Relaxed structures: AgBiOSe

In AgBiOSe, every Ag atom was replaced by Li or Au. Each began in the structure of AgBiOSe, and the atoms and the lattice relaxed within its symmetry.

AgBiOSe (P4/nmm), relaxed in PBEsol (VASP):
{"group": "P4/nmm", "origin": 2, "cell": {"a": 3.968, "c": 9.395}, "sites": [["Ag", "2a", 0.25, 0.75, 0], ["Bi", "2c", 0.25, 0.25, 0.6321], ["O", "2b", 0.25, 0.75, 0.5], ["Se", "2c", 0.25, 0.25, 0.201]]}

AgBiOSe (P4/nmm), relaxed in r2SCAN (VASP):
{"group": "P4/nmm", "origin": 2, "cell": {"a": 3.996, "c": 9.569}, "sites": [["Ag", "2a", 0.25, 0.75, 0], ["Bi", "2c", 0.25, 0.25, 0.6289], ["O", "2b", 0.25, 0.75, 0.5], ["Se", "2c", 0.25, 0.25, 0.2016]]}

LiBiOSe (P4/nmm), relaxed in PBEsol (VASP):
{"group": "P4/nmm", "origin": 2, "cell": {"a": 3.955, "c": 8.9}, "sites": [["Bi", "2c", 0.25, 0.25, 0.6389], ["Li", "2a", 0.25, 0.75, 0], ["O", "2b", 0.25, 0.75, 0.5], ["Se", "2c", 0.25, 0.25, 0.1767]]}

AuBiOSe (P4/nmm), unstable to distortion according to a learned potential, relaxed in PBEsol (VASP):
{"group": "P4/nmm", "origin": 2, "cell": {"a": 3.933, "c": 9.565}, "sites": [["Au", "2a", 0.25, 0.75, 0], ["Bi", "2c", 0.25, 0.25, 0.6321], ["O", "2b", 0.25, 0.75, 0.5], ["Se", "2c", 0.25, 0.25, 0.2066]]}

AuBiOSe (P4/nmm), unstable to distortion according to a learned potential, relaxed in r2SCAN (VASP):
{"group": "P4/nmm", "origin": 2, "cell": {"a": 3.958, "c": 9.733}, "sites": [["Au", "2a", 0.25, 0.75, 0], ["Bi", "2c", 0.25, 0.25, 0.6291], ["O", "2b", 0.25, 0.75, 0.5], ["Se", "2c", 0.25, 0.25, 0.2073]]}

AuBiOSe (P4/nmm), held on the lattice of AgBiOSe, relaxed in HSE06 (VASP):
{"group": "P4/nmm", "origin": 2, "cell": {"a": 3.995, "c": 9.499}, "sites": [["Au", "2a", 0.25, 0.75, 0], ["Bi", "2c", 0.25, 0.25, 0.6289], ["O", "2b", 0.25, 0.75, 0.5], ["Se", "2c", 0.25, 0.25, 0.206]]}

AuBiOSe (P4/nmm), held on the lattice of AgBiOSe, relaxed in PBEsol (VASP):
{"group": "P4/nmm", "origin": 2, "cell": {"a": 3.968, "c": 9.39}, "sites": [["Au", "2a", 0.25, 0.75, 0], ["Bi", "2c", 0.25, 0.25, 0.6328], ["O", "2b", 0.25, 0.75, 0.5], ["Se", "2c", 0.25, 0.25, 0.2071]]}

AuBiOSe (P4/nmm), held on the lattice of AgBiOSe, relaxed in r2SCAN (VASP):
{"group": "P4/nmm", "origin": 2, "cell": {"a": 3.996, "c": 9.566}, "sites": [["Au", "2a", 0.25, 0.75, 0], ["Bi", "2c", 0.25, 0.25, 0.6295], ["O", "2b", 0.25, 0.75, 0.5], ["Se", "2c", 0.25, 0.25, 0.2075]]}
